Relaxed structures: Fm-3m ThO2(111) on R-3m Ba3Nb2O8(0001)

7 cells of ThO2(111) on 3 of Ba3Nb2O8(0001), with [2-31] along [10-10]; the film is strained by −0.5% and −0.5% in the plane and +0.6% along its normal. The learned potential PET-MAD placed the film on the substrate, for up to three pairs of terminations. DFT then relaxed up to 6 Å on each side of the interface, with the rest of the substrate held and the rest of the film rigid, and the same atoms of each slab alone.

The interface (27 Ba, 18 Nb, 156 O and 42 Th atoms), relaxed in r2SCAN+rVV10:
243
Lattice="0 10.4028 0 -9.0091 -5.2014 0 0 0 53.76" pbc="T T F"
Ba -6.009 -0.001 6.865
Ba -0.003 -0.001 6.865
Ba -3.006 5.2 6.865
O -3.414 0.047 7.443
O -6.417 5.249 7.443
O -0.411 5.249 7.443
O -7.261 -2.261 7.467
O -7.341 2.223 7.457
O -1.335 2.223 7.457
O -4.258 2.94 7.467
O -4.338 7.424 7.457
O -1.255 8.142 7.467
Nb -3.003 1.732 8.077
Nb -6.006 6.933 8.077
Nb 0 6.933 8.077
O -5.997 -0.011 9.3
O -9.001 5.19 9.3
O -2.994 5.19 9.3
Ba -3.01 -1.724 9.515
Ba -6.013 3.478 9.515
Ba -0.007 3.478 9.515
O -9.002 1.703 9.923
O -2.996 1.703 9.923
O -5.999 6.904 9.923
Nb -6.006 0 11.146
Nb 0 0 11.146
Nb -3.003 5.202 11.146
O -7.514 -0.871 11.76
O -4.498 -0.871 11.76
O -1.508 -0.871 11.76
O -6.006 1.741 11.76
O 0 1.741 11.76
O -7.501 4.331 11.76
O -4.511 4.331 11.76
O -1.495 4.331 11.76
O -3.003 6.943 11.76
Ba -6.006 -3.468 12.457
Ba -3.003 1.734 12.457
Ba 0 6.935 12.457
Ba -3.003 -1.734 13.852
Ba -6.006 3.468 13.852
Ba 0 3.468 13.852
O -7.501 -4.331 14.548
O -6.006 -1.741 14.548
O -7.514 0.871 14.548
O -4.498 0.871 14.548
O -1.508 0.871 14.548
O -3.003 3.46 14.548
O -4.511 6.072 14.548
O -1.495 6.072 14.548
O 0 8.662 14.548
Nb -6.006 0 15.173
Nb 0 0 15.173
Nb -3.003 5.201 15.173
O -3.003 -1.734 16.412
O -6.006 3.468 16.412
O 0 3.468 16.412
Ba -6.006 -3.468 16.712
Ba -3.003 1.734 16.712
Ba 0 6.935 16.712
O -6.006 0 17.012
O 0 0 17.012
O -3.003 5.201 17.012
Nb -3.003 -1.734 18.252
Nb -6.006 3.468 18.252
Nb 0 3.468 18.252
O -7.501 -2.604 18.877
O -4.511 -2.604 18.877
O -3.003 0.007 18.877
O -7.514 2.597 18.877
O -4.498 2.597 18.877
O -1.508 2.597 18.877
O -6.006 5.209 18.877
O 0 5.209 18.877
O -1.495 7.798 18.877
Ba -6.006 0 19.573
Ba 0 0 19.573
Ba -3.003 5.201 19.573
Ba -6.006 -3.468 20.968
Ba -3.003 1.734 20.968
Ba 0 6.935 20.968
O -7.501 -0.863 21.664
O -4.511 -0.863 21.664
O -1.495 -0.863 21.664
O -6.006 1.726 21.664
O 0 1.726 21.664
O -7.514 4.338 21.664
O -4.498 4.338 21.664
O -1.508 4.338 21.664
O -3.003 6.928 21.664
Nb -8.992 -1.723 22.291
Nb -6.014 3.479 22.287
Nb -2.999 8.653 22.285
O -0.547 6.555 23.343
O -6.457 -3.677 23.402
Ba -2.859 4.824 23.974
O -3.072 -1.511 24.119
Ba -5.358 0.365 24.133
Ba -0.408 0.39 24.052
O -5.782 3.285 24.114
O -0.275 3.312 24.127
Nb -0.069 6.887 25.075
Nb -6.096 -3.495 25.178
O -2.988 1.628 25.197
O -0.084 8.678 25.533
O -7.446 0.972 25.573
O -5.813 -1.739 25.718
O -4.631 5.896 25.698
O -7.615 -4.125 26.027
O -1.377 5.986 26.009
Ba -6.56 3.734 26.546
Ba -8.458 -1.388 26.606
Ba -3.07 8.039 26.58
Nb -2.993 1.698 27.065
O -2.586 -0.078 27.524
O -4.752 2.215 27.471
O -1.665 2.95 27.495
O -8.102 -2.647 29.105
O -4.266 -2.117 29.079
O -5.702 4.681 29.076
O -6.964 0.914 29.175
O -1.733 5.495 29.239
O -0.363 9.085 29.193
O -3.018 1.713 29.395
Th -2.546 -0.526 29.93
Th -5.187 2.417 29.916
Th -1.316 3.229 29.929
Th -6.436 -1.266 30.018
Th -7.745 5.433 29.994
Th -3.881 6.146 30.015
Th -0.017 6.905 30.029
O -8.591 -0.541 30.835
O -4.744 0.167 30.769
O -0.821 0.975 30.768
O -7.282 3.195 30.819
O -3.503 3.965 30.775
O -6.02 6.901 30.81
O -2.182 7.674 30.825
O -6.445 -1.275 32.377
O -2.577 -0.497 32.383
O -5.151 2.424 32.379
O -1.329 3.19 32.378
O -7.732 5.423 32.366
O -3.88 6.166 32.374
O -0.017 6.91 32.38
Th -8.607 -0.531 33.207
Th -4.725 0.225 33.194
Th -0.878 0.967 33.191
Th -7.294 3.187 33.202
Th -3.449 3.923 33.192
Th -6.021 6.905 33.212
Th -2.162 7.666 33.206
O -8.167 -2.753 34.013
O -4.304 -2.01 34.014
O -6.882 0.957 34.013
O -3.017 1.707 34.023
O -5.593 4.677 34.013
O -1.735 5.426 34.014
O -0.437 9.139 34.014
O -8.595 -0.523 35.631
O -4.734 0.22 35.631
O -0.873 0.963 35.631
O -7.308 3.192 35.631
O -3.447 3.935 35.631
O -6.021 6.908 35.631
O -2.16 7.651 35.631
Th -8.166 -2.752 36.448
Th -4.305 -2.009 36.448
Th -6.879 0.964 36.448
Th -3.018 1.707 36.448
Th -5.592 4.679 36.448
Th -1.731 5.422 36.448
Th -0.444 9.137 36.448
O -6.449 -1.265 37.264
O -2.588 -0.522 37.264
O -5.162 2.45 37.264
O -1.301 3.193 37.264
O -7.736 5.422 37.264
O -3.875 6.165 37.264
O -0.014 6.908 37.264
O -8.166 -2.752 38.879
O -4.305 -2.009 38.879
O -6.879 0.963 38.879
O -3.018 1.706 38.879
O -5.592 4.679 38.879
O -1.731 5.422 38.879
O -0.444 9.137 38.879
Th -6.45 -1.266 39.696
Th -2.589 -0.523 39.696
Th -5.163 2.45 39.696
Th -1.302 3.193 39.696
Th -7.737 5.422 39.696
Th -3.876 6.165 39.696
Th -0.015 6.908 39.696
O -8.594 -0.522 40.512
O -4.733 0.221 40.512
O -0.872 0.964 40.512
O -7.307 3.193 40.512
O -3.446 3.936 40.512
O -6.02 6.908 40.512
O -2.159 7.651 40.512
O -6.45 -1.266 42.126
O -2.589 -0.523 42.126
O -5.163 2.449 42.126
O -1.302 3.192 42.126
O -7.737 5.422 42.126
O -3.876 6.165 42.126
O -0.015 6.908 42.126
Th -8.594 -0.521 42.952
Th -4.733 0.222 42.952
Th -0.872 0.965 42.952
Th -7.307 3.194 42.952
Th -3.446 3.937 42.952
Th -6.02 6.909 42.952
Th -2.159 7.653 42.952
O -8.166 -2.752 43.778
O -4.304 -2.009 43.778
O -6.879 0.963 43.778
O -3.018 1.706 43.778
O -5.592 4.679 43.778
O -1.73 5.422 43.778
O -0.444 9.137 43.778
O -8.597 -0.521 45.291
O -4.736 0.223 45.291
O -0.875 0.966 45.291
O -7.31 3.195 45.291
O -3.449 3.938 45.291
O -6.023 6.91 45.291
O -2.162 7.653 45.291
Th -8.165 -2.751 46.138
Th -4.304 -2.007 46.138
Th -6.878 0.965 46.138
Th -3.017 1.708 46.138
Th -5.591 4.68 46.138
Th -1.73 5.423 46.138
Th -0.443 9.138 46.138
O -6.449 -1.261 46.888
O -2.587 -0.518 46.888
O -5.161 2.455 46.888
O -1.3 3.198 46.888
O -7.735 5.427 46.888
O -3.874 6.17 46.888
O -0.013 6.913 46.888

The strained slab of Fm-3m ThO2(111) alone (84 O and 42 Th atoms), relaxed in r2SCAN+rVV10:
126
Lattice="0 10.4028 0 -9.0091 -5.2014 0 0 0 30.72" pbc="T T F"
O -8.165 -2.747 6.51
O -4.303 -2.004 6.51
O -6.878 0.969 6.51
O -3.016 1.712 6.51
O -5.59 4.684 6.51
O -1.729 5.427 6.51
O -0.442 9.142 6.51
Th -6.448 -1.261 7.278
Th -2.587 -0.518 7.278
Th -5.161 2.455 7.278
Th -1.3 3.198 7.278
Th -7.735 5.427 7.278
Th -3.874 6.17 7.278
Th -0.013 6.913 7.278
O -8.593 -0.518 8.108
O -4.732 0.226 8.108
O -0.871 0.969 8.108
O -7.306 3.198 8.108
O -3.445 3.941 8.108
O -6.019 6.913 8.108
O -2.158 7.656 8.108
O -6.448 -1.261 9.659
O -2.587 -0.518 9.659
O -5.161 2.454 9.659
O -1.3 3.197 9.659
O -7.735 5.426 9.659
O -3.874 6.17 9.659
O -0.013 6.913 9.659
Th -8.593 -0.518 10.49
Th -4.732 0.225 10.49
Th -0.871 0.968 10.49
Th -7.306 3.197 10.49
Th -3.445 3.941 10.49
Th -6.019 6.913 10.49
Th -2.158 7.656 10.49
O -8.164 -2.747 11.306
O -4.303 -2.004 11.306
O -6.877 0.968 11.306
O -3.016 1.711 11.306
O -5.59 4.683 11.306
O -1.729 5.426 11.306
O -0.442 9.142 11.306
O -8.592 -0.518 12.922
O -4.731 0.225 12.922
O -0.87 0.968 12.922
O -7.305 3.197 12.922
O -3.444 3.94 12.922
O -6.018 6.912 12.922
O -2.157 7.655 12.922
Th -8.162 -2.747 13.739
Th -4.301 -2.004 13.739
Th -6.875 0.968 13.739
Th -3.014 1.711 13.739
Th -5.588 4.683 13.739
Th -1.727 5.427 13.739
Th -0.44 9.142 13.739
O -6.446 -1.261 14.555
O -2.585 -0.518 14.555
O -5.159 2.455 14.555
O -1.298 3.198 14.555
O -7.733 5.427 14.555
O -3.872 6.17 14.555
O -0.011 6.913 14.555
O -8.163 -2.747 16.169
O -4.302 -2.004 16.169
O -6.876 0.968 16.169
O -3.015 1.711 16.169
O -5.589 4.683 16.169
O -1.728 5.426 16.169
O -0.441 9.142 16.169
Th -6.446 -1.261 16.986
Th -2.585 -0.518 16.986
Th -5.159 2.454 16.986
Th -1.298 3.197 16.986
Th -7.733 5.427 16.986
Th -3.872 6.17 16.986
Th -0.011 6.913 16.986
O -8.591 -0.517 17.802
O -4.73 0.226 17.802
O -0.869 0.969 17.802
O -7.304 3.198 17.802
O -3.443 3.941 17.802
O -6.017 6.913 17.802
O -2.156 7.656 17.802
O -6.447 -1.261 19.417
O -2.586 -0.518 19.417
O -5.16 2.454 19.417
O -1.299 3.197 19.417
O -7.734 5.426 19.417
O -3.873 6.169 19.417
O -0.011 6.912 19.417
Th -8.591 -0.516 20.243
Th -4.73 0.227 20.243
Th -0.869 0.97 20.243
Th -7.304 3.199 20.243
Th -3.443 3.942 20.243
Th -6.017 6.914 20.243
Th -2.156 7.657 20.243
O -8.162 -2.747 21.068
O -4.301 -2.004 21.068
O -6.875 0.968 21.068
O -3.014 1.711 21.068
O -5.588 4.683 21.068
O -1.727 5.426 21.068
O -0.44 9.142 21.068
O -8.594 -0.516 22.581
O -4.733 0.227 22.581
O -0.872 0.97 22.581
O -7.307 3.2 22.581
O -3.446 3.943 22.581
O -6.02 6.915 22.581
O -2.159 7.658 22.581
Th -8.162 -2.746 23.429
Th -4.301 -2.003 23.429
Th -6.875 0.97 23.429
Th -3.014 1.713 23.429
Th -5.588 4.685 23.429
Th -1.727 5.428 23.429
Th -0.44 9.143 23.429
O -6.445 -1.256 24.178
O -2.584 -0.513 24.178
O -5.158 2.459 24.178
O -1.297 3.202 24.178
O -7.732 5.432 24.178
O -3.871 6.175 24.178
O -0.01 6.918 24.178
